Relaxed point defects in Cu2GeBeS4 (I-4)

Each is one defect in a periodic cell, named by the atoms that it adds and removes. Nearby atoms may have rearranged, and its site needn't be the most stable one. Unless it was free, the lattice is the bulk crystal's, which may come from another functional.

S in place of one Be atom (Be5Cu12Ge6S25, charge +1, atomic moments summing to 0.8 μB), loosely relaxed in r2SCAN+rVV10:
48
Lattice="2.5952 -7.7855 -5.0323 2.5952 7.7855 -5.0323 7.7855 -2.5952 5.0323" pbc="T T T"
Cu 5.166 -2.526 -7.583
Be 7.781 -0.004 -7.547
Cu 5.161 2.614 -7.518
S 3.937 -4.03 -6.391
S 6.602 -1.28 -6.377
S 3.851 1.188 -6.357
Cu 2.658 -2.677 -5.068
Cu 7.868 -2.665 -5.063
Ge 5.231 -0.083 -5.114
Ge 10.373 0.009 -5.027
Cu 7.734 2.601 -5.021
Ge 5.171 -5.174 -4.924
S 3.842 4.115 -3.969
S 4.016 -1.417 -3.77
S 6.407 1.317 -3.751
S 3.932 -6.546 -3.673
S 6.446 -3.832 -3.7
S 11.592 -3.785 -3.719
S 9.136 -1.346 -3.721
S 4.283 1.837 -2.795
Cu 2.62 0.046 -2.657
Cu 7.772 0.043 -2.558
Cu 7.777 -5.201 -2.484
Be 5.222 -2.606 -2.525
Be 10.365 -2.59 -2.529
Cu 7.747 5.115 -2.45
S 1.205 -1.254 -1.444
S 9.125 1.423 -1.369
S 9.103 -8.982 -1.337
S 6.39 -6.551 -1.289
S 3.942 -3.764 -1.34
S 9.18 -3.846 -1.316
S 6.475 -1.393 -1.339
S 6.394 3.706 -1.344
S 3.884 1.019 -0.942
Ge 2.588 -2.438 -0.124
Cu 10.414 0.045 -0.089
Cu 10.353 -10.342 -0.014
Ge 7.807 -2.634 -0.031
Ge 7.78 2.663 -0.034
Cu 5.392 -0.174 0.212
S 8.962 -1.199 1.246
S 9.007 -6.417 1.303
S 6.553 -3.928 1.296
S 3.809 -1.272 1.369
S 6.629 1.289 1.368
Be 7.77 -5.166 2.468
Be 7.788 -0.002 2.521

S in place of one Be atom (Be5Cu12Ge6S25, charge -1, atomic moments summing to 0.8 μB), loosely relaxed in r2SCAN+rVV10:
48
Lattice="2.5952 -7.7855 -5.0323 2.5952 7.7855 -5.0323 7.7855 -2.5952 5.0323" pbc="T T T"
Cu 5.137 -2.549 -7.454
Be 7.688 0.001 -7.548
Cu 5.056 2.613 -7.476
S 3.658 1.186 -6.394
S 3.772 -3.976 -6.306
S 6.502 -1.19 -6.254
Cu 7.749 -2.728 -5.071
Ge 4.921 -0.11 -5.082
Ge 10.335 -0.041 -5.06
Ge 5.091 -5.269 -4.994
Cu 12.916 -2.599 -5.012
Cu 2.642 2.665 -4.965
Ge 5.049 5.213 -4.963
S 7.475 1.223 -3.857
S 9.149 -1.487 -3.787
S 6.293 -3.83 -3.712
S 11.577 -3.85 -3.674
S 3.782 -1.459 -3.704
S 5.533 1.48 -3.655
S 3.83 -6.54 -3.624
S 3.903 3.949 -3.627
Cu 7.794 -5.135 -2.602
Be 10.333 -2.649 -2.568
Be 5.096 -2.596 -2.522
Cu 2.579 0.042 -2.472
Cu 7.685 5.194 -2.452
Cu 8.12 -0.185 -2.234
S 6.501 -6.591 -1.468
S 6.378 3.716 -1.382
S 9.122 -8.998 -1.329
S 3.856 -3.786 -1.28
S 9.077 -3.797 -1.32
S 1.198 -1.328 -1.333
S 6.375 -1.317 -1.328
S 3.85 1.427 -1.245
S 9.215 1.468 -1.207
Cu 5.49 -4.96 -0.271
Cu 10.213 -5.272 -0.007
Ge 7.794 -2.484 -0.007
Cu 5.101 0.045 0.034
Ge 7.726 2.68 -0.022
S 8.871 -6.455 1.348
S 6.59 -3.799 1.323
S 3.733 -1.227 1.343
S 9.016 -1.174 1.337
S 6.565 1.253 1.289
Be 7.738 -5.119 2.528
Be 7.762 0.042 2.517

S in place of one Be atom (Be5Cu12Ge6S25, charge -3, atomic moments summing to 0.7 μB), loosely relaxed in r2SCAN+rVV10:
48
Lattice="2.5952 -7.7855 -5.0323 2.5952 7.7855 -5.0323 7.7855 -2.5952 5.0323" pbc="T T T"
Cu 5.24 -2.62 -7.478
Cu 5.032 2.622 -7.401
S 3.749 -3.957 -6.337
S 6.524 -1.177 -6.281
S 3.719 1.13 -6.303
Cu 7.823 -2.698 -5.089
Ge 5.029 -5.235 -4.986
Cu 12.823 -2.533 -5.038
Ge 5.013 -0.109 -4.966
Ge 10.02 0.054 -5.008
Cu 2.639 2.639 -4.953
Ge 5.041 5.243 -4.977
S 7.613 1.087 -4.103
S 6.222 -3.724 -3.796
S 11.655 -3.91 -3.653
S 3.74 -1.464 -3.697
S 3.993 3.877 -3.665
S 3.749 -6.507 -3.647
S 9.195 -1.708 -3.605
S 5.674 1.238 -3.399
Cu 7.846 -4.947 -2.81
Be 5.084 -7.668 -2.539
Be 10.407 -2.78 -2.456
Be 5.057 -2.562 -2.505
Cu 2.557 0.056 -2.468
Cu 7.723 5.248 -2.446
Cu 8.166 -0.244 -2.265
S 6.476 -6.379 -1.758
S 6.44 3.73 -1.385
S 9.025 -8.892 -1.278
S 9.084 -3.876 -1.261
S 3.848 -3.754 -1.267
S 1.152 -1.295 -1.311
S 6.372 -1.321 -1.33
S 3.808 1.438 -1.21
S 9.225 1.437 -1.237
Cu 5.48 -4.934 -0.308
Cu 10.198 -5.345 0.049
Ge 7.789 -2.5 -0.023
Cu 5.092 0.024 0.022
Ge 7.791 2.668 -0.042
S 6.575 1.28 1.241
S 6.582 -3.795 1.311
S 3.706 -1.197 1.342
S 8.975 -1.164 1.35
S 8.853 -6.475 1.401
Be 7.755 -5.129 2.508
Be 7.683 0.036 2.541

S in place of one Ge atom (Be6Cu12Ge5S25, charge +2), loosely relaxed in r2SCAN+rVV10:
48
Lattice="2.5952 -7.7855 -5.0323 2.5952 7.7855 -5.0323 7.7855 -2.5952 5.0323" pbc="T T T"
Cu 5.227 -2.564 -7.541
Cu 5.173 2.588 -7.522
S 6.578 -1.235 -6.415
S 3.834 -3.954 -6.347
S 3.894 1.196 -6.314
Cu 7.758 -2.583 -5.074
S 5.184 0.009 -5.094
Cu 2.597 -7.777 -5.022
Ge 5.188 -5.172 -5.041
Cu 2.625 2.569 -5.035
Cu 7.786 2.571 -4.985
Cu 2.606 -2.595 -4.944
S 3.975 -6.526 -3.725
S 6.403 -3.829 -3.713
S 11.601 -3.842 -3.735
S 9.165 -1.355 -3.707
S 6.414 1.387 -3.722
S 3.961 3.843 -3.726
S 3.891 -1.366 -3.648
Be 5.217 -7.733 -2.551
Cu 7.732 0.054 -2.559
Cu 7.789 -5.18 -2.528
Be 10.36 -2.654 -2.54
Be 5.203 -2.598 -2.509
Cu 2.575 -0.034 -2.505
Be 5.144 2.602 -2.496
S 9.143 -9.004 -1.332
S 6.444 -6.56 -1.316
S 3.952 -3.811 -1.311
S 9.149 -3.834 -1.306
S 1.213 -1.382 -1.31
S 6.43 -1.371 -1.314
S 9.139 1.344 -1.333
S 3.94 1.371 -1.3
S 6.437 3.811 -1.332
Ge 7.789 -7.804 -0.02
Ge 2.597 -2.586 -0.007
Ge 7.794 -2.595 -0.014
Cu 5.198 -0.018 0.026
Ge 7.784 2.575 -0.007
S 8.998 -6.462 1.334
S 6.57 -3.942 1.312
S 3.806 -1.244 1.326
S 8.996 -1.249 1.325
S 6.567 1.247 1.317
Be 7.777 -5.199 2.498
Cu 5.193 -2.595 2.511
Be 7.786 0.015 2.513

S in place of one Ge atom (Be6Cu12Ge5S25, charge +1, atomic moments summing to 0.8 μB), loosely relaxed in r2SCAN+rVV10:
48
Lattice="2.5952 -7.7855 -5.0323 2.5952 7.7855 -5.0323 7.7855 -2.5952 5.0323" pbc="T T T"
Cu 5.181 0.015 -10.043
Cu 5.21 -2.573 -7.545
Cu 5.183 2.589 -7.545
S 3.837 -3.968 -6.354
S 6.606 -1.251 -6.449
S 3.871 1.229 -6.343
Cu 7.764 -2.576 -5.073
S 5.175 0.025 -5.108
Ge 5.196 -5.175 -5.042
Cu 2.611 -2.617 -4.966
Cu 2.616 2.576 -5.035
Cu 7.79 2.58 -4.986
S 3.987 -6.534 -3.727
S 6.398 -3.827 -3.713
S 11.591 -3.837 -3.724
S 9.16 -1.357 -3.712
S 6.428 1.404 -3.698
S 3.965 3.843 -3.725
S 3.854 -1.417 -3.598
Be 5.226 -7.767 -2.559
Cu 7.751 0.044 -2.552
Cu 7.788 -5.172 -2.522
Be 5.178 -2.603 -2.505
Be 10.362 -2.632 -2.53
Cu 2.565 -0.016 -2.486
Be 5.166 2.605 -2.507
Be 10.374 2.59 -2.521
S 9.137 -9.006 -1.325
S 6.439 -6.564 -1.32
S 3.948 -3.832 -1.301
S 9.158 -3.828 -1.303
S 1.207 -1.386 -1.291
S 6.432 -1.382 -1.323
S 3.949 1.38 -1.311
S 9.135 1.357 -1.324
S 6.437 3.812 -1.321
Ge 7.782 -7.798 -0.016
Ge 2.602 -2.592 -0.006
Ge 7.794 -2.593 -0.016
Cu 5.21 -0.002 0.006
Ge 7.778 2.581 0
S 8.987 -6.454 1.328
S 6.58 -3.939 1.314
S 3.829 -1.246 1.301
S 8.997 -1.244 1.324
S 6.565 1.248 1.325
Cu 5.194 -2.599 2.513
Be 7.78 0.006 2.515

Cu in place of one S atom (Be6Cu13Ge6S23, charge +1), loosely relaxed in r2SCAN+rVV10:
48
Lattice="2.5952 -7.7855 -5.0323 2.5952 7.7855 -5.0323 7.7855 -2.5952 5.0323" pbc="T T T"
Cu 5.184 -2.632 -7.521
Be 8.002 -0.163 -7.382
Cu 4.98 2.815 -7.328
S 6.523 -1.18 -6.417
S 3.879 1.174 -6.417
S 3.876 -4.017 -6.336
Cu 2.641 -2.593 -5.095
Cu 7.746 -2.609 -5.057
Cu 2.672 2.589 -5.086
Ge 5.217 0.017 -5.001
Cu 7.797 2.604 -4.999
Ge 5.026 -5.367 -4.878
S 6.348 -3.853 -3.766
S 9.157 -1.346 -3.754
S 11.602 -3.867 -3.692
S 3.979 -1.341 -3.74
S 6.405 1.385 -3.695
S 3.982 3.843 -3.715
Cu 3.7 -6.734 -3.467
Cu 7.761 -5.161 -2.591
Be 5.22 -2.586 -2.559
Be 10.353 -2.614 -2.557
Cu 2.633 0.037 -2.533
Cu 7.799 0.022 -2.522
Be 5.157 2.598 -2.467
S 9.147 -3.821 -1.359
S 9.171 -8.942 -1.339
S 6.45 -6.543 -1.317
S 3.987 -3.791 -1.311
S 6.441 -1.365 -1.342
S 1.288 -1.34 -1.314
S 3.916 1.398 -1.268
S 9.182 1.391 -1.35
S 6.452 3.834 -1.332
Cu 10.145 5.03 -0.188
Ge 7.803 -7.763 0.009
Ge 2.608 -2.587 0.02
Ge 7.82 -2.57 -0.048
Cu 5.225 0.029 -0.027
Ge 7.797 2.577 -0.037
S 9.025 -6.366 1.28
S 6.604 -3.915 1.291
S 3.865 -1.225 1.297
S 9.043 -1.224 1.275
S 6.589 1.261 1.304
Be 7.8 -5.139 2.506
Cu 5.245 -2.581 2.523
Be 7.849 0.045 2.481

Cu in place of one S atom (Be6Cu13Ge6S23, charge -1), loosely relaxed in r2SCAN+rVV10:
48
Lattice="2.5952 -7.7855 -5.0323 2.5952 7.7855 -5.0323 7.7855 -2.5952 5.0323" pbc="T T T"
Cu 5.16 -2.637 -7.5
Cu 5.332 2.524 -7.47
Be 7.741 0.055 -7.42
S 3.887 1.207 -6.36
S 3.816 -4.053 -6.331
S 6.536 -1.223 -6.335
Ge 4.405 -6.044 -5.181
Cu 2.634 -2.614 -5.032
Cu 7.826 -2.61 -5.015
Ge 5.205 -0.012 -4.999
Cu 2.635 2.58 -5.025
Cu 7.795 2.598 -4.984
Ge 5.201 5.201 -4.995
S 11.69 -3.785 -3.742
S 6.35 -3.743 -3.733
S 9.194 -1.366 -3.69
S 3.984 -1.345 -3.706
S 6.393 1.371 -3.68
S 3.978 3.835 -3.697
Cu 5.148 -5.511 -3.028
Cu 2.606 0.034 -2.553
Cu 7.706 -5.097 -2.541
Be 10.416 -2.609 -2.517
Be 5.283 -2.539 -2.516
Cu 7.798 0.001 -2.508
Be 5.119 2.563 -2.444
S 9.095 -8.965 -1.394
S 1.274 -1.43 -1.351
S 6.439 -6.582 -1.276
S 4.012 -3.768 -1.28
S 9.177 -3.82 -1.305
S 3.89 1.375 -1.261
S 9.162 1.375 -1.317
S 6.437 3.823 -1.336
S 6.436 -1.317 -1.248
Ge 7.813 -2.582 -0.019
Cu 5.186 0.064 0.04
Ge 7.823 2.642 -0.017
Ge 7.855 -7.772 0.063
S 6.617 -3.948 1.329
S 8.981 -1.21 1.309
S 3.742 -1.142 1.342
S 6.557 1.344 1.302
S 9.132 -6.464 1.399
Be 7.833 -5.236 2.511
Cu 5.153 -2.574 2.466
Be 7.754 0.105 2.484
Cu 7.807 -2.538 4.856

Cu in place of one S atom (Be6Cu13Ge6S23, charge -3), loosely relaxed in r2SCAN+rVV10:
48
Lattice="2.5952 -7.7855 -5.0323 2.5952 7.7855 -5.0323 7.7855 -2.5952 5.0323" pbc="T T T"
Cu 5.135 -2.496 -7.589
Be 7.704 -0.223 -7.519
Cu 4.77 2.753 -7.27
S 3.803 -3.954 -6.537
S 6.565 -1.329 -6.233
S 3.754 1.181 -6.164
Ge 4.93 -5.385 -5.122
Cu 7.95 -2.636 -4.964
Ge 5.233 -0.033 -4.986
Cu 7.8 2.533 -4.926
Cu 3.228 -7.128 -4.535
S 6.384 -3.921 -3.928
S 12.045 -3.382 -3.711
S 3.991 -1.432 -3.741
S 9.271 -1.334 -3.676
S 3.961 3.869 -3.689
S 6.407 1.34 -3.65
Cu 4.34 -5.939 -2.827
Be 5.258 -2.752 -2.659
Cu 7.743 -5.282 -2.639
Be 10.526 -2.577 -2.57
Cu 2.618 -0.059 -2.572
Cu 7.872 0.016 -2.467
Be 5.173 2.633 -2.491
S 6.156 -6.534 -1.512
S 4.069 -4.034 -1.474
S 9.157 -3.888 -1.462
S 6.425 -1.473 -1.414
S 3.942 1.37 -1.386
S 6.474 3.789 -1.354
S 9.115 1.503 -1.274
S 9.433 -9.151 -1.207
S 1.176 -1.135 -1.181
Ge 7.879 -7.719 -0.128
Cu 10.383 -5.236 -0.075
Ge 7.827 -2.652 -0.104
Ge 2.563 -2.617 -0.12
Cu 5.083 -0.139 -0.107
Cu 10.331 0.122 0.031
Ge 7.801 2.725 0.306
S 9.011 -1.292 1.236
S 6.56 -3.905 1.281
S 3.779 -1.306 1.334
S 6.429 0.986 1.286
S 9.003 -6.24 1.42
Be 7.721 -0.08 2.462
Be 7.76 -5.028 2.625
Cu 5.262 -2.539 2.61

Cu in place of one S atom (Be6Cu13Ge6S23, charge -2, atomic moments summing to 0.7 μB), loosely relaxed in r2SCAN+rVV10:
48
Lattice="2.5952 -7.7855 -5.0323 2.5952 7.7855 -5.0323 7.7855 -2.5952 5.0323" pbc="T T T"
Cu 5.185 -2.579 -7.601
Be 7.703 -0.22 -7.562
Cu 4.738 2.76 -7.244
S 3.825 -3.933 -6.438
S 6.531 -1.322 -6.294
S 3.767 1.093 -6.266
Ge 4.992 -5.334 -5.033
Cu 2.604 -2.606 -5.034
Cu 7.944 -2.566 -5.016
Ge 5.231 -0.05 -4.987
Cu 2.645 2.65 -5.023
Cu 7.806 2.558 -4.921
Cu 3.172 -7.315 -4.655
S 6.466 -3.843 -3.915
S 11.674 -3.739 -3.746
S 3.999 -1.402 -3.695
S 9.244 -1.32 -3.685
S 6.416 1.34 -3.665
S 4.024 3.862 -3.711
Cu 4.242 -6.026 -2.92
Cu 7.712 -5.244 -2.608
Be 5.286 -2.735 -2.647
Be 10.351 -2.659 -2.55
Cu 2.598 -0.035 -2.535
Cu 7.842 -0.003 -2.474
Be 5.174 2.605 -2.494
S 6.119 -6.507 -1.555
S 4.112 -4.112 -1.572
S 9.096 -3.89 -1.361
S 3.942 1.386 -1.354
S 6.403 -1.425 -1.35
S 9.168 1.439 -1.298
S 6.509 3.813 -1.336
S 9.404 -9.078 -1.163
S 1.167 -1.165 -1.17
Ge 2.678 -2.607 -0.155
Ge 7.826 -7.664 -0.121
Ge 7.795 -2.606 -0.046
Cu 5.159 -0.003 -0.019
Ge 7.824 2.625 0.058
S 6.544 -3.895 1.306
S 9.022 -1.247 1.259
S 6.574 1.198 1.307
S 8.985 -6.245 1.429
S 3.847 -1.256 1.36
Be 7.804 -0.031 2.533
Be 7.783 -5.003 2.602
Cu 5.303 -2.482 2.627

Cu in place of one S atom (Be6Cu13Ge6S23, charge -4, atomic moments summing to 0.8 μB), relaxed in r2SCAN+rVV10:
48
Lattice="2.5952 -7.7855 -5.0323 2.5952 7.7855 -5.0323 7.7855 -2.5952 5.0323" pbc="T T T"
Be 7.704 -0.291 -7.612
Cu 5.025 -2.449 -7.446
Cu 4.842 2.932 -7.046
S 3.731 -3.971 -6.441
S 6.566 -1.298 -6.226
S 3.772 1.258 -6.151
Ge 4.965 4.931 -5.197
Ge 4.959 -5.397 -5.076
Cu 8.051 -2.58 -5.045
Ge 5.249 0.014 -4.989
Cu 7.872 2.475 -4.997
Cu 3.206 -7.21 -4.613
S 6.516 -3.911 -4.029
S 12.021 -3.371 -3.665
S 4.047 -1.412 -3.748
S 9.279 -1.276 -3.682
S 6.397 1.417 -3.671
S 3.796 3.847 -3.47
Cu 4.29 -6.021 -2.871
Be 5.392 -2.748 -2.764
Cu 7.772 -5.305 -2.677
Be 10.529 -2.507 -2.558
Cu 2.619 -0.091 -2.578
Cu 7.871 0.1 -2.485
Be 5.109 2.635 -2.436
S 4.334 -4.098 -1.666
S 6.184 -6.642 -1.605
S 9.165 -3.866 -1.476
S 6.478 -1.451 -1.45
S 3.939 1.305 -1.351
S 6.51 3.773 -1.402
S 9.332 -9.111 -1.194
S 1.152 -1.115 -1.18
S 9.117 1.539 -1.242
Ge 7.9 -7.608 -0.081
Ge 7.827 -2.649 -0.109
Cu 5.063 -0.241 -0.096
Cu 10.345 -5.18 -0.021
Cu 10.293 0.14 0.081
Ge 7.758 2.735 0.336
S 6.558 -3.921 1.246
S 3.69 -1.435 1.229
S 8.992 -1.308 1.262
S 6.423 0.918 1.266
S 9.05 -6.184 1.532
Cu 5.257 -2.531 2.541
Be 7.695 -0.092 2.497
Be 7.755 -4.972 2.651

Cu in place of one Ge atom (Be6Cu13Ge5S24, charge -3), relaxed in r2SCAN+rVV10:
48
Lattice="2.5952 -7.7855 -5.0323 2.5952 7.7855 -5.0323 7.7855 -2.5952 5.0323" pbc="T T T"
Cu 5.179 0.004 -10.036
Cu 5.201 -2.56 -7.551
Be 7.768 -0.095 -7.543
Cu 5.159 2.558 -7.542
S 3.84 -3.97 -6.366
S 6.56 -1.198 -6.414
S 3.822 1.189 -6.384
Cu 7.72 -2.547 -5.062
Ge 5.205 -5.191 -5.046
Cu 2.636 -2.583 -4.997
Cu 5.21 -0.01 -5.034
Ge 10.331 0.014 -5.012
Cu 2.644 2.522 -5.048
Cu 7.748 2.549 -4.961
Ge 5.192 5.148 -5.039
S 3.996 -6.542 -3.719
S 6.388 -3.829 -3.709
S 11.563 -3.815 -3.697
S 3.986 -1.373 -3.691
S 9.106 -1.348 -3.735
S 6.391 1.349 -3.665
S 3.979 3.819 -3.716
Be 5.278 2.579 -2.557
Cu 7.781 -5.168 -2.511
Be 5.087 -2.585 -2.547
Be 10.379 -2.488 -2.49
Cu 2.62 -0.022 -2.539
Cu 7.772 0.037 -2.496
Be 10.383 2.582 -2.507
Cu 7.783 5.182 -2.512
S 9.128 -8.984 -1.306
S 6.42 -6.575 -1.335
S 3.948 -3.863 -1.301
S 9.151 -3.801 -1.318
S 1.232 -1.388 -1.296
S 6.439 -1.408 -1.331
S 3.958 1.393 -1.346
S 9.172 1.373 -1.281
S 6.413 3.844 -1.282
Ge 7.792 -2.6 -0.001
Cu 5.22 0.014 -0.027
Ge 7.803 2.625 -0.024
S 8.993 -6.418 1.298
S 6.574 -3.964 1.323
S 3.847 -1.247 1.261
S 8.995 -1.236 1.336
S 6.576 1.26 1.309
Be 7.786 0.008 2.516

Cu in place of one Ge atom (Be6Cu13Ge5S24, charge -2, atomic moments summing to 0.9 μB), loosely relaxed in r2SCAN+rVV10:
48
Lattice="2.5952 -7.7855 -5.0323 2.5952 7.7855 -5.0323 7.7855 -2.5952 5.0323" pbc="T T T"
Cu 5.181 0.007 -10.037
Cu 5.212 -2.586 -7.565
Be 7.764 -0.062 -7.552
Cu 5.139 2.578 -7.561
S 3.839 -3.972 -6.362
S 6.527 -1.185 -6.424
S 3.856 1.172 -6.392
Cu 7.695 -2.538 -5.075
Cu 2.657 2.522 -5.074
Ge 5.207 -5.187 -5.049
Cu 2.633 -2.585 -5
Cu 5.22 0.001 -5.019
Ge 10.345 0.01 -5.026
Cu 7.756 2.561 -4.972
Ge 5.192 5.155 -5.038
S 3.99 -6.527 -3.724
S 6.385 -3.828 -3.703
S 11.576 -3.831 -3.704
S 3.977 -1.375 -3.689
S 9.121 -1.353 -3.735
S 6.411 1.37 -3.657
S 3.983 3.807 -3.717
Cu 7.783 -5.167 -2.512
Be 5.09 -2.585 -2.531
Be 10.386 -2.529 -2.497
Cu 2.61 -0.029 -2.529
Cu 7.779 0.028 -2.498
Be 5.27 2.579 -2.529
Be 10.382 2.589 -2.508
Cu 7.784 5.183 -2.512
S 9.133 -8.989 -1.31
S 6.422 -6.57 -1.331
S 3.943 -3.861 -1.301
S 9.153 -3.806 -1.315
S 1.228 -1.388 -1.291
S 6.434 -1.4 -1.326
S 3.955 1.385 -1.338
S 9.168 1.369 -1.285
S 6.414 3.854 -1.274
Ge 7.791 -2.599 -0.004
Cu 5.211 0.008 -0.012
Ge 7.794 2.615 -0.011
S 8.986 -6.415 1.295
S 6.576 -3.955 1.323
S 3.831 -1.247 1.281
S 9.002 -1.243 1.328
S 6.575 1.256 1.314
Be 7.79 0.004 2.517

Be in place of one S atom (Be7Cu12Ge6S23, charge +2), loosely relaxed in r2SCAN+rVV10:
48
Lattice="2.5952 -7.7855 -5.0323 2.5952 7.7855 -5.0323 7.7855 -2.5952 5.0323" pbc="T T T"
Cu 5.287 -2.559 -7.623
Cu 5.059 2.716 -7.383
Be 8.03 -0.348 -7.236
S 3.931 -3.991 -6.399
S 3.9 1.144 -6.366
S 6.544 -1.284 -6.294
Be 2.733 -5.013 -5.058
Cu 2.681 -2.593 -5.093
Cu 2.665 2.529 -5.05
Cu 7.789 -2.681 -4.972
Ge 5.237 -0.005 -4.963
Ge 10.248 -0.024 -4.97
Cu 7.802 2.576 -4.961
Ge 5.231 5.141 -4.969
Ge 5.073 -5.436 -4.772
S 6.373 -3.899 -3.699
S 11.605 -3.868 -3.68
S 4 -1.377 -3.7
S 9.133 -1.409 -3.661
S 3.996 3.78 -3.7
S 6.418 1.359 -3.645
Cu 7.795 -5.208 -2.538
Be 5.233 -2.628 -2.511
Be 10.392 -2.643 -2.493
Cu 2.68 0.011 -2.5
Cu 7.798 -0.004 -2.475
Cu 7.833 5.118 -2.529
Be 5.176 2.577 -2.421
S 6.413 -6.579 -1.322
S 3.991 -3.844 -1.293
S 9.15 -3.843 -1.324
S 1.342 -1.36 -1.269
S 6.447 -1.401 -1.301
S 9.213 1.355 -1.319
S 6.475 3.81 -1.287
S 9.247 -8.874 -1.222
S 3.927 1.378 -1.224
Cu 10.152 4.972 -0.207
Ge 7.827 -2.595 -0.01
Cu 5.239 0 -0.006
Ge 7.827 2.56 -0.012
S 9.077 -6.471 1.248
S 6.652 -3.977 1.33
S 9.061 -1.278 1.32
S 3.882 -1.244 1.339
S 6.592 1.243 1.303
Be 7.889 0.063 2.383
Be 7.831 -5.125 2.617

Be in place of one S atom (Be7Cu12Ge6S23, charge -2), loosely relaxed in r2SCAN+rVV10:
48
Lattice="2.5952 -7.7855 -5.0323 2.5952 7.7855 -5.0323 7.7855 -2.5952 5.0323" pbc="T T T"
Cu 5.204 -2.506 -7.647
Be 7.523 -0.124 -7.645
Cu 4.746 2.698 -7.323
S 3.841 -3.882 -6.472
S 6.516 -1.287 -6.277
S 3.705 1.106 -6.252
Ge 5.138 -5.171 -5.079
Cu 7.989 -2.537 -5.117
Cu 2.608 -2.601 -5.046
Ge 5.171 -0.059 -4.988
Cu 7.828 2.51 -5.037
Cu 2.604 2.651 -4.975
Cu 3.142 -7.633 -4.366
S 6.622 -3.807 -3.929
S 11.578 -3.744 -3.749
S 3.976 -1.431 -3.659
S 9.18 -1.302 -3.69
S 6.374 1.367 -3.73
S 4.003 3.906 -3.739
Be 4.105 -6.007 -3.341
Be 5.293 -2.836 -2.709
Cu 7.73 -5.256 -2.559
Be 5.131 2.631 -2.563
Be 10.311 -2.644 -2.526
Cu 2.556 -0.053 -2.475
Cu 7.712 -0.01 -2.491
S 4.276 -4.543 -1.973
S 6.405 -6.694 -1.374
S 6.328 -1.473 -1.355
S 3.946 1.4 -1.385
S 6.51 3.805 -1.402
S 9.076 -3.863 -1.337
S 9.117 1.387 -1.319
S 1.097 -1.235 -1.185
S 9.318 -9.018 -1.136
Ge 2.777 -2.635 -0.241
Ge 7.815 -7.777 -0.026
Ge 7.746 -2.594 -0.031
Cu 5.11 -0.016 -0.002
Ge 7.779 2.614 0.016
S 8.927 -6.314 1.332
S 6.466 -3.895 1.278
S 8.976 -1.261 1.302
S 6.555 1.197 1.286
S 3.744 -1.192 1.381
Be 7.789 0.013 2.537
Be 7.709 -5.031 2.585
Cu 5.25 -2.415 2.579

Be in place of one S atom (Be7Cu12Ge6S23, charge -4), loosely relaxed in r2SCAN+rVV10:
48
Lattice="2.5952 -7.7855 -5.0323 2.5952 7.7855 -5.0323 7.7855 -2.5952 5.0323" pbc="T T T"
Be 7.443 -0.175 -7.754
Cu 4.9 2.168 -7.763
Cu 5.117 -2.546 -7.576
S 3.851 -3.949 -6.352
S 6.493 -1.278 -6.306
S 3.708 1.135 -6.208
Cu 8.091 -2.401 -5.141
Ge 5.247 -5.2 -4.998
Ge 5.201 -0.009 -4.994
Cu 2.602 -2.636 -4.935
Cu 2.576 2.636 -4.91
Cu 3.105 -7.336 -4.411
S 6.688 -3.682 -3.969
S 6.453 1.416 -3.766
S 11.56 -3.757 -3.701
S 4.029 -1.368 -3.659
S 9.244 -1.293 -3.593
S 3.951 3.859 -3.618
Be 4.421 -5.953 -3.171
Be 5.343 -2.781 -2.728
Cu 7.739 -5.198 -2.631
Be 10.292 -2.656 -2.457
Cu 7.754 0.024 -2.474
Be 5.179 2.612 -2.535
Cu 2.578 -0.068 -2.423
S 4.088 -4.241 -2.027
S 5.991 -6.496 -1.915
S 4.029 1.371 -1.369
S 6.533 3.803 -1.358
S 9.08 -3.928 -1.271
S 6.382 -1.458 -1.323
S 9.141 1.409 -1.251
S 9.316 -8.994 -1.073
S 1.153 -1.203 -1.051
Cu 5.206 -5.166 -0.163
Ge 2.789 -2.731 -0.125
Ge 7.718 -7.473 -0.023
Ge 7.752 -2.634 0.015
Cu 5.13 -0.062 0.041
Ge 7.78 2.601 0.083
S 6.494 -3.957 1.303
S 8.98 -1.296 1.348
S 6.579 1.154 1.345
S 3.749 -1.228 1.419
S 9.061 -6.313 1.592
Cu 5.298 -2.424 2.646
Be 7.792 -0.056 2.644
Be 7.833 -5.044 2.683

Be in place of one S atom (Be7Cu12Ge6S23, charge +1, atomic moments summing to 0.7 μB), loosely relaxed in r2SCAN+rVV10:
48
Lattice="2.5952 -7.7855 -5.0323 2.5952 7.7855 -5.0323 7.7855 -2.5952 5.0323" pbc="T T T"
Cu 5.263 -2.592 -7.604
Be 7.937 -0.291 -7.342
Cu 5.104 2.677 -7.343
S 3.928 -4.022 -6.374
S 3.913 1.112 -6.371
S 6.548 -1.298 -6.311
Be 2.623 -4.981 -5.058
Cu 2.738 -2.557 -5.059
Cu 2.689 2.519 -5.067
Cu 7.809 -2.688 -5.007
Ge 5.266 -0.01 -4.966
Ge 10.079 0.11 -4.956
Cu 7.808 2.564 -4.964
Ge 5.235 5.149 -4.974
Ge 5.046 -5.469 -4.721
S 6.359 -3.864 -3.746
S 11.62 -3.879 -3.685
S 4.034 -1.347 -3.67
S 4.005 3.774 -3.699
S 9.109 -1.499 -3.618
S 6.445 1.347 -3.631
Cu 7.784 -5.198 -2.583
Be 10.375 -2.682 -2.491
Be 5.261 -2.622 -2.504
Cu 2.674 0.012 -2.477
Cu 7.841 -0.023 -2.469
Be 5.183 2.56 -2.416
S 6.205 -6.466 -1.561
S 9.157 -3.896 -1.31
S 4.003 -3.82 -1.274
S 6.464 -1.405 -1.273
S 9.247 1.356 -1.328
S 6.497 3.792 -1.298
S 9.225 -8.834 -1.232
S 1.323 -1.336 -1.233
S 3.929 1.383 -1.207
Cu 10.14 5.038 -0.187
Ge 7.848 -2.624 -0.01
Cu 5.235 -0.003 0.005
Ge 7.848 2.544 -0.014
S 9.186 -6.433 1.314
S 6.67 -4 1.333
S 3.887 -1.27 1.348
S 9.079 -1.283 1.304
S 6.61 1.236 1.308
Be 7.88 0.015 2.413
Cu 5.273 -2.668 2.524
Be 7.895 -5.142 2.597
